Relaxed point defects in PbAs2O6 (P-31m)

Each is one defect in a periodic cell, named by the atoms that it adds and removes. Nearby atoms may have rearranged, and its site needn't be the most stable one. Unless it was free, the lattice is the bulk crystal's, which may come from another functional.

O in place of one As atom (As15O49Pb8, charge -3), loosely relaxed in r2SCAN:
72
Lattice="-4.8893 -8.4685 0 -9.7786 0 0 0 0 -11.0556" pbc="T T T"
Pb -9.774 -8.346 -10.98
Pb -7.265 -4.232 -10.992
Pb -4.892 -8.438 -10.877
Pb -2.721 -4.468 -10.765
O -5.328 -3.941 -9.85
O -5.988 -6.986 -9.57
O -8.264 -5.872 -9.401
O -3.338 -2.614 -9.354
O -8.322 -2.478 -9.412
O -5.858 -1.449 -9.392
O -10.336 -4.241 -9.321
O -0.962 -1.614 -9.308
O -3.153 -0.086 -9.266
O -10.635 -6.899 -9.19
O -12.904 -8.347 -9.109
O -12.941 -5.781 -9.032
As -4.987 -2.862 -8.552
As -7.246 -7.098 -8.428
As -9.685 -5.655 -8.295
As -9.771 -2.811 -8.313
As -2.479 -1.462 -8.253
As -7.347 -1.342 -8.304
As -12.211 -6.958 -8.033
O -5.105 -5.494 -7.858
O -6.486 -2.7 -7.478
O -8.673 -6.811 -7.267
O -4.654 -4.276 -7.279
O -9.063 -4.191 -7.343
O -11.281 -2.677 -7.263
O -4.004 -1.778 -7.273
O -1.853 -0.045 -7.289
O -6.434 -5.877 -7.219
O -8.837 -1.63 -7.236
O -6.62 -0.092 -7.216
O -10.999 -5.861 -7.084
O -13.191 -6.812 -6.574
Pb -2.657 -4.528 -5.688
Pb -14.591 -8.362 -5.62
Pb -9.686 -8.448 -5.639
Pb -7.341 -4.179 -5.565
O -8.272 -5.875 -3.866
O -10.399 -4.263 -3.868
O -8.309 -2.611 -3.869
O -5.859 -1.619 -3.853
O -10.734 -6.885 -3.828
O -5.81 -6.841 -3.798
O -13.155 -5.864 -3.767
O -5.442 -4.24 -3.849
O -3.398 -2.595 -3.825
O -0.952 -1.618 -3.806
O -7.949 -0.002 -3.785
O -2.998 0 -3.808
As -7.331 -7.063 -2.782
As -9.795 -5.653 -2.826
As -4.889 -5.634 -2.759
As -9.826 -2.842 -2.804
As -4.892 -2.803 -2.804
As -7.375 -1.439 -2.794
As -2.447 -1.424 -2.76
As -12.225 -7.079 -2.747
O -8.84 -6.838 -1.782
O -6.411 -5.837 -1.758
O -9.209 -4.252 -1.823
O -4.338 -4.217 -1.763
O -6.419 -2.641 -1.796
O -8.858 -1.67 -1.767
O -3.987 -1.596 -1.755
O -6.766 -8.462 -1.723
O -3.956 -6.826 -1.701
O -11.268 -5.896 -1.744
O -1.541 -2.646 -1.749
O -6.783 -0.036 -1.734

O in place of one As atom (As15O49Pb8, charge -5), loosely relaxed in r2SCAN:
72
Lattice="-4.8893 -8.4685 0 -9.7786 0 0 0 0 -11.0556" pbc="T T T"
Pb -9.813 -8.435 -10.971
Pb -4.855 -8.333 -10.923
Pb -7.084 -4.313 -10.922
Pb -2.767 -4.46 -10.756
O -6.115 -6.775 -9.903
O -5.224 -4.021 -9.684
O -8.355 -5.833 -9.494
O -8.236 -2.623 -9.383
O -3.276 -2.579 -9.35
O -10.65 -1.632 -9.39
O -5.793 -1.537 -9.354
O -3.047 -0.049 -9.45
O -10.69 -6.906 -9.3
O -13.094 -6.005 -9.274
O -10.407 -4.24 -9.334
O -7.968 -0.022 -9.187
As -7.225 -7.021 -8.603
As -9.748 -5.681 -8.363
As -4.833 -2.949 -8.384
As -2.395 -1.386 -8.352
As -9.733 -2.835 -8.337
As -7.275 -1.429 -8.303
As -12.294 -7.023 -8.161
O -6.317 -5.85 -7.559
O -6.567 -8.415 -7.541
O -8.738 -6.881 -7.422
O -9.115 -4.26 -7.359
O -6.376 -2.692 -7.383
O -11.238 -2.595 -7.296
O -8.786 -1.679 -7.265
O -3.872 -1.47 -7.329
O -6.62 -0.086 -7.257
O -11.116 -5.884 -7.215
O -4.283 -4.029 -7.188
O -13.355 -6.831 -6.803
O -6.344 -6.254 -6.138
Pb -9.659 -8.38 -5.754
Pb -2.647 -4.413 -5.782
Pb -4.949 -8.219 -5.71
Pb -7.271 -4.226 -5.59
O -12.828 -8.433 -3.779
O -10.715 -6.841 -3.802
O -8.254 -5.86 -3.803
O -3.39 -5.839 -3.772
O -10.351 -4.236 -3.804
O -5.472 -4.229 -3.826
O -8.286 -2.601 -3.799
O -3.398 -2.6 -3.814
O -5.85 -1.592 -3.841
O -0.94 -1.62 -3.773
O -2.997 -0.004 -3.786
O -5.788 -6.884 -3.726
As -7.333 -7.072 -2.751
As -12.21 -7.042 -2.757
As -9.778 -5.623 -2.768
As -4.893 -5.627 -2.757
As -4.904 -2.782 -2.803
As -7.372 -1.4 -2.783
As -9.798 -2.828 -2.749
As -2.429 -1.433 -2.749
O -4.361 -4.202 -1.753
O -6.402 -2.589 -1.767
O -11.669 -8.465 -1.726
O -8.842 -6.846 -1.741
O -3.934 -6.786 -1.69
O -11.271 -5.865 -1.718
O -6.405 -5.836 -1.744
O -9.186 -4.235 -1.739
O -1.531 -2.637 -1.71
O -8.853 -1.618 -1.731
O -3.971 -1.602 -1.748
O -1.88 -0.001 -1.698

O in place of one As atom (As15O49Pb8, charge -7), loosely relaxed in r2SCAN:
72
Lattice="-4.8893 -8.4685 0 -9.7786 0 0 0 0 -11.0556" pbc="T T T"
Pb -4.926 -8.433 -10.984
Pb -7.558 -4.822 -10.781
Pb -12.073 -4.265 -10.827
Pb -9.812 -8.429 -10.747
O -6.195 -6.886 -9.972
O -2.935 -0.613 -9.973
O -12.991 -6.068 -9.927
O -5.638 -4.353 -9.819
O -10.496 -1.825 -9.496
O -8.028 -0.018 -9.374
O -5.866 -1.321 -9.252
O -10.101 -4.386 -9.247
O -8.069 -2.733 -9.157
O -10.641 -6.93 -9.066
O -3 -3.071 -9.076
O -8.254 -6.217 -8.78
As -2.355 -1.487 -8.606
As -12.522 -6.882 -8.482
O -6.077 -4.81 -8.49
As -6.469 -6.616 -8.292
As -9.645 -2.856 -8.257
As -7.286 -1.27 -8.259
As -9.831 -5.744 -7.973
O -6.532 -8.415 -7.819
As -4.78 -2.925 -7.803
O -4.334 -6.792 -7.679
O -11.739 -5.538 -7.516
O -3.73 -1.388 -7.39
O -11.149 -2.454 -7.282
O -8.859 -1.516 -7.307
O -11.957 -8.178 -7.221
O -9.221 -4.169 -7.078
O -6.424 -2.144 -6.94
O -6.573 -6.336 -6.576
O -9.513 -6.562 -6.511
O -4.498 -3.705 -6.242
Pb -4.974 -8.208 -5.955
Pb -7.025 -4.238 -5.67
Pb -12.135 -4.108 -5.668
Pb -5.085 -0.11 -5.724
O -10.65 -6.901 -3.858
O -10.706 -1.659 -3.901
O -7.841 -0.04 -3.865
O -3.002 -0.011 -3.867
O -5.766 -6.843 -3.811
O -13.115 -5.861 -3.84
O -8.19 -5.829 -3.833
O -10.306 -4.268 -3.848
O -8.223 -2.655 -3.826
O -3.378 -2.648 -3.774
O -5.468 -4.26 -3.694
O -5.794 -1.684 -3.738
As -12.167 -7.106 -2.831
As -7.288 -7.068 -2.833
As -9.728 -5.663 -2.828
As -9.758 -2.836 -2.837
As -7.308 -1.459 -2.759
As -2.418 -1.431 -2.819
As -4.831 -5.667 -2.746
As -4.863 -2.845 -2.669
O -13.68 -6.899 -1.791
O -8.787 -6.857 -1.796
O -11.235 -5.905 -1.808
O -9.194 -4.241 -1.789
O -11.248 -2.606 -1.8
O -8.84 -1.633 -1.797
O -6.747 -0.034 -1.764
O -1.82 -0.012 -1.827
O -6.347 -5.903 -1.728
O -4.235 -4.273 -1.694
O -6.391 -2.656 -1.665
O -3.915 -1.615 -1.72

O in place of one As atom (As15O49Pb8, charge +2, atomic moments summing to 0.9 μB), loosely relaxed in r2SCAN:
72
Lattice="-4.8893 -8.4685 0 -9.7786 0 0 0 0 -11.0556" pbc="T T T"
O -5.849 -6.622 -9.409
O -3.558 -5.987 -9.414
O -5.241 -4.335 -9.421
O -7.774 -8.338 -9.273
O -10.894 -6.783 -9.263
O -5.785 -1.809 -9.261
O -8.353 -5.804 -9.236
O -10.431 -4.191 -9.217
O -8.266 -2.696 -9.222
O -3.299 -2.571 -9.225
O -10.646 -1.57 -9.216
O -7.908 -0.089 -9.234
O -4.882 -5.634 -8.853
As -9.884 -5.623 -8.232
As -9.781 -2.818 -8.183
As -7.292 -1.513 -8.231
As -2.383 -1.317 -8.231
As -12.306 -7.173 -8.114
As -7.399 -6.924 -8.11
As -4.74 -2.832 -8.101
O -6.716 -8.384 -7.17
O -8.994 -6.878 -7.232
O -11.388 -5.832 -7.168
O -6.366 -2.706 -7.161
O -3.913 -1.474 -7.227
O -6.663 -0.104 -7.23
O -9.27 -4.249 -7.132
O -1.497 -2.541 -7.129
O -8.789 -1.671 -7.141
O -13.664 -6.979 -7.028
O -6.58 -5.816 -7.041
O -4.234 -4.09 -6.996
Pb -14.613 -8.411 -5.599
Pb -7.31 -4.302 -5.607
Pb -2.525 -4.217 -5.6
Pb -9.779 -8.464 -5.497
O -12.786 -8.467 -3.859
O -5.816 -6.858 -3.879
O -8.272 -5.856 -3.874
O -3.366 -5.825 -3.888
O -10.381 -4.236 -3.895
O -5.489 -4.233 -3.887
O -8.252 -2.636 -3.885
O -3.376 -2.616 -3.879
O -0.924 -1.6 -3.884
O -7.899 -8.464 -3.842
O -10.72 -6.842 -3.842
O -5.824 -1.627 -3.841
As -4.89 -5.642 -2.853
As -9.78 -2.824 -2.875
As -7.328 -7.062 -2.818
As -12.216 -7.046 -2.818
As -9.793 -5.649 -2.827
As -4.902 -2.823 -2.821
As -7.324 -1.417 -2.823
As -2.436 -1.397 -2.83
O -8.839 -6.835 -1.786
O -3.958 -6.841 -1.822
O -11.292 -5.842 -1.774
O -6.394 -5.847 -1.816
O -9.214 -4.227 -1.822
O -4.315 -4.235 -1.822
O -11.279 -2.612 -1.819
O -6.406 -2.625 -1.775
O -8.847 -1.633 -1.816
O -3.945 -1.628 -1.795
O -6.771 0 -1.777
O -1.851 -0.001 -1.778
Pb -7.407 -4.266 -0.071
Pb -2.437 -4.158 -0.078
Pb -9.715 -0.033 -0.075
Pb -4.891 -0.008 -0.002

O in place of one As atom (As15O49Pb8, charge -2, atomic moments summing to 0.9 μB), loosely relaxed in r2SCAN:
72
Lattice="-4.8893 -8.4685 0 -9.7786 0 0 0 0 -11.0556" pbc="T T T"
Pb -9.782 -8.389 -11.022
Pb -7.267 -4.232 -10.968
Pb -4.903 -8.418 -10.894
Pb -2.607 -4.412 -10.829
O -5.429 -4.02 -9.666
O -5.95 -6.996 -9.497
O -8.231 -5.863 -9.362
O -8.305 -2.5 -9.392
O -5.843 -1.454 -9.356
O -10.313 -4.255 -9.322
O -3.37 -2.64 -9.349
O -0.977 -1.64 -9.322
O -3.157 -0.096 -9.264
O -12.848 -8.37 -9.211
O -10.592 -6.904 -9.206
O -12.943 -5.792 -9.171
As -5 -2.853 -8.501
As -7.251 -7.126 -8.422
As -9.671 -5.654 -8.269
As -9.77 -2.818 -8.318
As -2.489 -1.482 -8.263
As -7.351 -1.335 -8.301
As -12.193 -6.952 -8.18
O -5.041 -5.533 -7.693
O -6.477 -2.646 -7.402
O -9.088 -4.189 -7.31
O -11.283 -2.681 -7.264
O -4 -1.802 -7.252
O -8.86 -1.606 -7.263
O -1.871 -0.065 -7.276
O -8.648 -6.791 -7.229
O -6.357 -5.893 -7.152
O -6.699 -0.029 -7.208
O -11.062 -5.866 -7.124
O -4.648 -4.284 -7.148
O -13.361 -6.838 -6.817
Pb -9.714 -8.451 -5.616
Pb -4.884 -8.452 -5.579
Pb -12.292 -4.365 -5.582
Pb -7.344 -4.158 -5.518
O -10.735 -6.865 -3.852
O -8.276 -5.869 -3.866
O -10.387 -4.25 -3.881
O -8.308 -2.598 -3.871
O -5.851 -1.625 -3.857
O -12.823 -8.466 -3.817
O -5.821 -6.842 -3.816
O -3.383 -5.86 -3.805
O -5.453 -4.238 -3.843
O -3.396 -2.603 -3.83
O -0.958 -1.625 -3.825
O -3.008 -0.001 -3.822
As -12.23 -7.069 -2.774
As -7.335 -7.06 -2.79
As -9.793 -5.651 -2.829
As -4.893 -5.639 -2.771
As -9.817 -2.831 -2.802
As -4.897 -2.814 -2.801
As -7.363 -1.425 -2.801
As -2.452 -1.418 -2.77
O -8.849 -6.841 -1.788
O -11.277 -5.881 -1.768
O -6.409 -5.847 -1.763
O -9.214 -4.246 -1.827
O -4.335 -4.225 -1.763
O -6.417 -2.628 -1.791
O -1.535 -2.634 -1.763
O -8.856 -1.65 -1.781
O -3.982 -1.605 -1.762
O -6.773 -0.02 -1.759
O -6.773 -8.464 -1.74
O -3.955 -6.834 -1.733

O in place of one As atom (As15O49Pb8, charge -4, atomic moments summing to 0.9 μB), loosely relaxed in r2SCAN:
72
Lattice="-4.8893 -8.4685 0 -9.7786 0 0 0 0 -11.0556" pbc="T T T"
Pb -9.855 -8.444 -10.985
Pb -4.84 -8.357 -10.92
Pb -7.096 -4.278 -10.925
Pb -2.731 -4.464 -10.76
O -6.075 -6.836 -9.821
O -5.266 -4.037 -9.651
O -8.332 -5.839 -9.47
O -3.086 -0.103 -9.45
O -8.231 -2.619 -9.358
O -10.652 -1.634 -9.363
O -10.671 -6.92 -9.276
O -13.067 -6.001 -9.281
O -10.39 -4.247 -9.316
O -3.266 -2.632 -9.31
O -5.773 -1.547 -9.327
O -7.951 -0.03 -9.189
As -7.286 -7.104 -8.64
As -4.835 -2.973 -8.36
As -9.752 -5.688 -8.34
As -9.727 -2.841 -8.323
As -7.254 -1.424 -8.293
As -2.4 -1.418 -8.325
As -12.294 -7.029 -8.158
O -6.41 -5.764 -7.552
O -6.596 -8.405 -7.523
O -8.712 -6.887 -7.409
O -9.108 -4.266 -7.34
O -6.384 -2.688 -7.35
O -11.217 -2.592 -7.265
O -3.869 -1.507 -7.305
O -11.133 -5.886 -7.201
O -4.302 -4.061 -7.164
O -8.773 -1.685 -7.24
O -6.621 -0.083 -7.243
O -13.411 -6.889 -6.838
O -6.248 -6.131 -6.284
Pb -2.629 -4.353 -5.761
Pb -9.674 -8.41 -5.718
Pb -4.848 -8.378 -5.692
Pb -7.35 -4.034 -5.47
O -5.86 -1.599 -3.858
O -12.823 -8.428 -3.808
O -5.793 -6.865 -3.775
O -10.716 -6.833 -3.822
O -8.246 -5.852 -3.831
O -3.391 -5.827 -3.796
O -10.336 -4.226 -3.823
O -5.482 -4.215 -3.841
O -8.297 -2.568 -3.828
O -3.403 -2.588 -3.822
O -0.945 -1.622 -3.784
O -2.997 0 -3.801
As -7.325 -7.065 -2.772
As -12.212 -7.022 -2.779
As -9.77 -5.622 -2.787
As -4.895 -5.628 -2.778
As -4.901 -2.783 -2.805
As -7.368 -1.381 -2.788
As -2.435 -1.421 -2.754
As -9.817 -2.825 -2.749
O -8.839 -6.845 -1.766
O -6.398 -5.84 -1.757
O -9.178 -4.227 -1.763
O -4.363 -4.203 -1.768
O -6.409 -2.579 -1.778
O -8.852 -1.615 -1.756
O -3.979 -1.594 -1.755
O -11.67 -8.451 -1.75
O -6.761 -8.461 -1.716
O -3.935 -6.789 -1.715
O -11.266 -5.855 -1.739
O -1.54 -2.631 -1.718

O in place of one As atom (As15O49Pb8, charge -6, atomic moments summing to 0.9 μB), loosely relaxed in r2SCAN:
72
Lattice="-4.8893 -8.4685 0 -9.7786 0 0 0 0 -11.0556" pbc="T T T"
Pb -5.055 -8.405 -10.997
Pb -12.032 -4.265 -10.889
Pb -9.758 -8.44 -10.811
Pb -7.408 -4.738 -10.694
O -2.792 -0.512 -10.077
O -12.972 -6.048 -9.959
O -6.051 -6.612 -9.907
O -10.549 -1.965 -9.605
O -8.031 -0.035 -9.413
O -10.06 -4.462 -9.331
O -5.86 -1.372 -9.26
O -5.582 -4.122 -9.152
O -3.259 -2.908 -9.201
O -8.087 -2.725 -9.217
O -10.673 -6.999 -9.08
O -8.253 -6.325 -8.797
As -2.321 -1.42 -8.683
As -12.536 -6.887 -8.525
As -9.669 -2.921 -8.329
As -7.346 -1.277 -8.278
As -6.402 -6.649 -8.213
O -6.411 -4.78 -8.165
O -6.294 -8.462 -7.978
As -9.828 -5.809 -8.014
As -4.763 -2.719 -7.964
O -4.376 -6.744 -7.691
O -11.732 -5.553 -7.557
O -3.658 -1.164 -7.475
O -11.227 -2.536 -7.417
O -8.915 -1.574 -7.356
O -12.022 -8.203 -7.229
O -9.263 -4.204 -7.132
O -6.444 -2.188 -7.011
O -9.55 -6.585 -6.521
O -6.626 -6.538 -6.486
O -4.417 -3.733 -6.545
Pb -4.904 -8.228 -5.886
Pb -7.008 -4.314 -5.703
Pb -12.138 -4.114 -5.717
Pb -5.086 -0.083 -5.693
O -10.698 -1.659 -3.886
O -3.012 -0.002 -3.858
O -10.638 -6.905 -3.79
O -5.767 -6.85 -3.807
O -13.097 -5.883 -3.813
O -8.199 -5.822 -3.784
O -10.318 -4.273 -3.787
O -8.225 -2.677 -3.783
O -3.382 -2.645 -3.794
O -7.838 -0.051 -3.83
O -5.43 -4.275 -3.717
O -5.807 -1.701 -3.733
As -12.163 -7.123 -2.789
As -7.288 -7.061 -2.816
As -9.728 -5.656 -2.764
As -9.755 -2.839 -2.795
As -2.423 -1.43 -2.835
As -4.819 -5.684 -2.743
As -4.862 -2.854 -2.683
As -7.31 -1.475 -2.733
O -13.688 -6.918 -1.771
O -11.261 -2.6 -1.793
O -8.845 -1.622 -1.76
O -1.818 -0.016 -1.836
O -8.77 -6.85 -1.735
O -11.242 -5.916 -1.744
O -6.33 -5.908 -1.719
O -4.231 -4.278 -1.689
O -9.2 -4.245 -1.71
O -6.378 -2.677 -1.654
O -3.915 -1.621 -1.732
O -6.736 -0.053 -1.733

Pb in place of one O atom (As16O47Pb9, charge +2), loosely relaxed in r2SCAN:
72
Lattice="-4.8893 -8.4685 0 -9.7786 0 0 0 0 -11.0556" pbc="T T T"
Pb -7.322 -4.292 -11.048
Pb -12.281 -7.467 -10.739
O -5.734 -1.737 -9.698
O -8.368 -2.727 -9.471
O -5.406 -4.328 -9.376
O -3.344 -2.656 -9.4
O -10.756 -1.81 -9.407
O -2.815 -0.053 -9.407
O -8.25 -6 -9.308
O -5.671 -6.917 -9.151
O -10.37 -4.418 -9.243
O -13.053 -5.941 -8.969
O -10.787 -6.99 -8.886
As -7.472 -1.371 -8.567
As -4.94 -2.765 -8.476
As -9.775 -2.939 -8.323
As -2.418 -1.5 -8.304
As -7.251 -7.124 -8.239
As -9.653 -5.708 -8.175
As -4.928 -5.574 -8.137
As -12.167 -6.789 -7.608
O -6.453 -2.444 -7.508
O -8.926 -1.669 -7.388
O -3.993 -1.554 -7.427
O -9.04 -4.259 -7.284
O -11.306 -2.712 -7.287
O -1.827 -0.095 -7.263
O -8.755 -6.935 -7.184
O -6.451 -5.842 -7.197
O -4.45 -4.068 -7.248
O -11.955 -8.307 -6.881
O -11.064 -5.689 -6.87
O -3.982 -6.508 -6.812
Pb -7.242 -4.089 -5.568
Pb -9.703 -0.111 -5.561
Pb -4.931 -0.081 -5.553
Pb -2.585 -4.104 -5.439
O -10.699 -6.819 -3.855
O -7.954 -8.451 -3.773
O -5.83 -6.903 -3.792
O -13.164 -5.888 -3.807
O -8.273 -5.771 -3.831
O -5.436 -4.293 -3.786
O -8.342 -2.614 -3.798
O -5.856 -1.716 -3.812
O -7.881 -0.043 -3.841
O -10.457 -4.201 -3.74
O -3.423 -2.596 -3.735
O -0.991 -1.604 -3.729
As -12.194 -7.092 -2.872
As -7.366 -6.992 -2.819
As -4.881 -5.71 -2.759
As -9.795 -5.619 -2.784
As -7.35 -1.456 -2.784
As -2.509 -1.387 -2.757
As -4.944 -2.893 -2.731
As -9.81 -2.812 -2.732
O -13.712 -6.948 -1.755
O -8.85 -6.8 -1.772
O -6.677 -0.042 -1.818
O -6.92 -8.455 -1.666
O -11.313 -5.927 -1.728
O -6.379 -5.899 -1.728
O -4.31 -4.283 -1.707
O -9.268 -4.218 -1.7
O -6.454 -2.678 -1.738
O -3.991 -1.678 -1.675
O -8.854 -1.599 -1.718
O -1.521 -2.514 -1.621
Pb -2.416 -4.064 -0.051
Pb -0.437 -0.267 -0.077
Pb -4.508 -0.128 -0.005

Pb in place of one O atom (As16O47Pb9, charge +4), loosely relaxed in r2SCAN:
72
Lattice="-4.8893 -8.4685 0 -9.7786 0 0 0 0 -11.0556" pbc="T T T"
Pb -0.696 -0.035 -10.982
Pb -12.429 -8.378 -10.948
O -8.237 -5.932 -9.38
O -3.355 -2.549 -9.372
O -2.821 -0.01 -9.392
O -10.788 -6.849 -9.268
O -5.781 -6.835 -9.259
O -13.159 -5.984 -9.326
O -10.311 -4.255 -9.324
O -5.437 -4.219 -9.322
O -8.279 -2.454 -9.34
O -10.682 -1.653 -9.252
O -5.886 -1.612 -9.264
As -9.678 -5.658 -8.325
As -4.802 -2.816 -8.321
As -7.288 -7.053 -8.242
As -4.907 -5.599 -8.244
As -9.787 -2.875 -8.241
As -2.404 -1.435 -8.232
As -12.179 -6.794 -8.084
As -7.292 -1.664 -8.096
O -11.916 -8.467 -7.54
O -8.82 -6.899 -7.291
O -9.077 -4.268 -7.318
O -4.213 -4.208 -7.309
O -3.929 -1.591 -7.277
O -6.392 -5.83 -7.222
O -11.278 -2.661 -7.219
O -1.854 -0.009 -7.235
O -3.917 -6.717 -7.136
O -11.148 -5.799 -7.127
O -6.273 -2.669 -7.134
O -8.805 -1.756 -7.136
Pb -7.351 -4.262 -5.423
Pb -2.475 -4.206 -5.421
Pb -4.885 -0.003 -5.44
Pb -0.031 0 -5.45
O -10.716 -6.734 -3.863
O -5.828 -1.726 -3.856
O -7.831 -0.003 -3.876
O -3.462 -5.892 -3.801
O -8.295 -5.794 -3.755
O -3.407 -2.66 -3.76
O -8.354 -2.58 -3.807
O -7.997 -8.464 -3.748
O -5.874 -6.928 -3.697
O -5.508 -4.326 -3.73
O -10.412 -4.14 -3.724
O -0.984 -1.534 -3.698
As -12.205 -7.028 -2.874
As -7.322 -1.447 -2.864
As -7.418 -7.014 -2.75
As -2.53 -1.444 -2.753
As -4.909 -5.721 -2.687
As -9.83 -5.552 -2.741
As -4.938 -2.914 -2.743
As -9.798 -2.744 -2.69
O -6.588 -0.001 -1.881
O -6.447 -2.632 -1.754
O -13.664 -6.965 -1.713
O -8.898 -6.761 -1.706
O -11.335 -5.855 -1.747
O -4.341 -4.301 -1.678
O -9.243 -4.166 -1.673
O -4.009 -1.708 -1.704
O -8.776 -1.513 -1.715
O -7.063 -8.466 -1.61
O -6.399 -5.947 -1.625
O -1.511 -2.509 -1.625
Pb -4.423 -0.006 -0.081
Pb -7.327 -4.247 -0.039
Pb -2.428 -4.204 -0.041

Pb in place of one O atom (As16O47Pb9, charge -2), loosely relaxed in r2SCAN:
72
Lattice="-4.8893 -8.4685 0 -9.7786 0 0 0 0 -11.0556" pbc="T T T"
Pb -4.507 -0.002 -10.977
Pb -7.372 -4.2 -10.936
Pb -2.466 -4.246 -10.898
Pb -0.54 -0.083 -10.943
Pb -12.323 -8.131 -10.486
O -5.662 -1.657 -9.56
O -10.339 -6.87 -9.377
O -3.396 -5.663 -9.311
O -5.518 -4.205 -9.34
O -3.245 -2.566 -9.314
O -7.748 -8.415 -9.188
O -8.038 -5.771 -9.175
O -10.413 -4.297 -9.219
O -8.337 -2.817 -9.186
O -5.677 -6.886 -9.139
O -10.633 -1.632 -9.134
As -4.878 -2.714 -8.418
As -9.683 -5.748 -8.261
As -4.812 -5.513 -8.269
As -9.822 -2.963 -8.158
As -2.394 -1.394 -8.166
As -7.199 -7.017 -8.125
As -7.506 -1.463 -8.13
As -12.265 -7.172 -7.8
O -4.316 -4.052 -7.301
O -6.343 -2.534 -7.29
O -3.973 -1.519 -7.314
O -6.31 -5.771 -7.156
O -1.577 -2.683 -7.154
O -8.708 -6.865 -7.146
O -11.135 -5.983 -7.1
O -9.251 -4.356 -7.145
O -1.789 -0.013 -7.111
O -3.954 -6.517 -6.98
O -8.92 -1.862 -7.024
O -12.054 -8.45 -6.559
Pb -7.347 -4.165 -5.557
Pb -14.586 -8.457 -5.493
Pb -2.529 -4.331 -5.54
Pb -4.995 -0.014 -5.539
O -7.994 -8.461 -3.937
O -10.812 -6.812 -3.872
O -5.9 -6.834 -3.855
O -8.354 -5.813 -3.886
O -3.465 -2.639 -3.91
O -5.938 -1.702 -3.89
O -1.006 -1.625 -3.875
O -3.476 -5.904 -3.815
O -5.516 -4.284 -3.83
O -10.449 -4.213 -3.827
O -8.378 -2.612 -3.821
O -7.994 -0.025 -3.794
As -7.433 -7.043 -2.882
As -2.543 -1.413 -2.898
As -12.289 -7.079 -2.802
As -4.963 -5.686 -2.751
As -9.87 -5.622 -2.814
As -4.966 -2.864 -2.823
As -9.875 -2.802 -2.77
As -7.407 -1.448 -2.796
O -6.886 -8.464 -1.892
O -4.047 -1.635 -1.864
O -8.931 -6.833 -1.839
O -11.374 -5.873 -1.777
O -6.487 -5.89 -1.765
O -4.38 -4.257 -1.755
O -9.306 -4.226 -1.755
O -6.476 -2.656 -1.784
O -1.617 -2.577 -1.794
O -6.726 -0.039 -1.848
O -4.02 -6.901 -1.734
O -8.916 -1.615 -1.733

Pb in place of one O atom (As16O47Pb9, charge +3, atomic moments summing to 0.7 μB), loosely relaxed in r2SCAN:
72
Lattice="-4.8893 -8.4685 0 -9.7786 0 0 0 0 -11.0556" pbc="T T T"
Pb -12.324 -7.477 -10.902
O -8.339 -2.646 -9.434
O -3.414 -2.592 -9.381
O -10.777 -1.794 -9.387
O -5.819 -1.61 -9.445
O -2.839 -0.042 -9.382
O -8.221 -5.964 -9.335
O -10.34 -4.362 -9.278
O -5.442 -4.27 -9.331
O -5.685 -6.898 -9.2
O -10.767 -6.907 -9.055
O -13.068 -5.894 -9.092
As -7.4 -1.446 -8.375
As -7.247 -7.11 -8.255
As -9.781 -2.905 -8.312
As -4.925 -2.787 -8.35
As -2.434 -1.482 -8.273
As -9.635 -5.677 -8.229
As -4.917 -5.591 -8.176
As -12.148 -6.79 -7.803
O -9.055 -4.239 -7.292
O -11.299 -2.702 -7.277
O -6.435 -2.544 -7.337
O -8.919 -1.64 -7.334
O -3.97 -1.589 -7.318
O -1.834 -0.079 -7.259
O -11.842 -8.405 -7.206
O -8.763 -6.919 -7.232
O -6.41 -5.871 -7.198
O -4.373 -4.138 -7.232
O -3.93 -6.634 -6.95
O -11.071 -5.758 -6.949
Pb -7.285 -4.191 -5.502
Pb -9.803 -0.07 -5.502
Pb -4.885 -0.046 -5.496
Pb -2.533 -4.137 -5.432
O -7.863 -0.054 -3.896
O -7.97 -8.459 -3.764
O -5.868 -6.899 -3.774
O -10.711 -6.785 -3.847
O -3.422 -5.9 -3.828
O -8.3 -5.789 -3.779
O -5.45 -4.297 -3.781
O -8.337 -2.632 -3.798
O -5.832 -1.719 -3.825
O -10.464 -4.198 -3.698
O -3.404 -2.618 -3.739
O -0.987 -1.598 -3.724
As -12.218 -7.098 -2.916
As -7.389 -7.006 -2.776
As -4.906 -5.708 -2.751
As -7.333 -1.466 -2.815
As -2.509 -1.401 -2.751
As -9.816 -5.612 -2.736
As -4.928 -2.9 -2.738
As -9.801 -2.801 -2.717
O -6.663 -0.034 -1.867
O -13.73 -6.981 -1.786
O -6.949 -8.455 -1.651
O -8.879 -6.806 -1.724
O -11.362 -5.941 -1.706
O -6.395 -5.901 -1.704
O -4.313 -4.301 -1.709
O -9.278 -4.214 -1.665
O -6.438 -2.666 -1.744
O -3.978 -1.705 -1.671
O -8.827 -1.588 -1.733
O -1.496 -2.486 -1.602
Pb -0.456 -0.298 -0.073
Pb -7.327 -4.272 -0.006
Pb -2.428 -4.009 -0.024
Pb -4.456 -0.126 -0.021
